Relaxed structures from a DFT study of gaseous Mg(NEt2)(OH); name: (diethylamido)(hydroxo)magnesium

They can include metastable forms and fragments. An ion may have rearranged or come apart. Learned potentials proposed many of the starting structures.

The neutral form of Mg(NEt2)(OH) (4 C, 11 H, 1 Mg, 1 N and 1 O atoms, singlet), relaxed in ωB97X-D3(BJ):
18
pbc="F F F"
Mg 0.677 0.769 1.232
C 1.254 1.267 -1.647
C 0.211 0.155 -1.596
N -0.129 -0.145 -0.226
C -1.113 -1.189 -0.072
C -1.405 -1.426 1.406
H 0.866 2.191 -1.178
H 2.177 0.964 -1.117
H 1.545 1.527 -2.676
H -0.683 0.472 -2.177
H 0.611 -0.739 -2.122
H -2.062 -0.932 -0.59
H -0.769 -2.143 -0.529
H -2.153 -2.218 1.565
H -1.798 -0.508 1.88
H -0.488 -1.735 1.943
O 1.433 1.616 2.585
H 1.826 2.074 3.318

The cation of Mg(NEt2)(OH) (4 C, 11 H, 1 Mg, 1 N and 1 O atoms, charge +1, doublet), relaxed in ωB97X-D3(BJ):
18
pbc="F F F"
Mg 0.546 1.436 0.642
C 0.859 0.902 -1.965
C 0.149 -0.381 -1.547
N -0.131 -0.327 -0.13
C -0.799 -1.44 0.49
C -1.01 -1.213 1.979
H 0.224 1.794 -1.796
H 1.831 1.019 -1.446
H 1.099 0.915 -3.038
H -0.801 -0.525 -2.097
H 0.761 -1.279 -1.758
H -1.756 -1.604 -0.044
H -0.2 -2.351 0.29
H -1.521 -2.074 2.433
H -1.642 -0.327 2.162
H -0.049 -1.091 2.505
O 1.08 2.878 1.435
H 1.359 3.668 1.886

The anion of Mg(NEt2)(OH) (4 C, 11 H, 1 Mg, 1 N and 1 O atoms, charge -1, doublet), relaxed in ωB97X-D3(BJ):
18
pbc="F F F"
Mg 1.902 0.778 0.804
C -0.908 1.973 -0.198
C -0.947 0.446 -0.231
N 0.191 -0.142 0.433
C 0.004 -1.544 0.706
C -0.021 -2.464 -0.528
H -1.765 2.407 -0.744
H -0.941 2.336 0.844
H 0.023 2.36 -0.644
H -1.042 0.131 -1.299
H -1.897 0.104 0.25
H 0.819 -1.891 1.369
H -0.945 -1.719 1.273
H 0.919 -2.36 -1.097
H -0.853 -2.211 -1.206
H -0.137 -3.525 -0.237
O 2.361 2.487 0.157
H 3.234 2.836 0.349
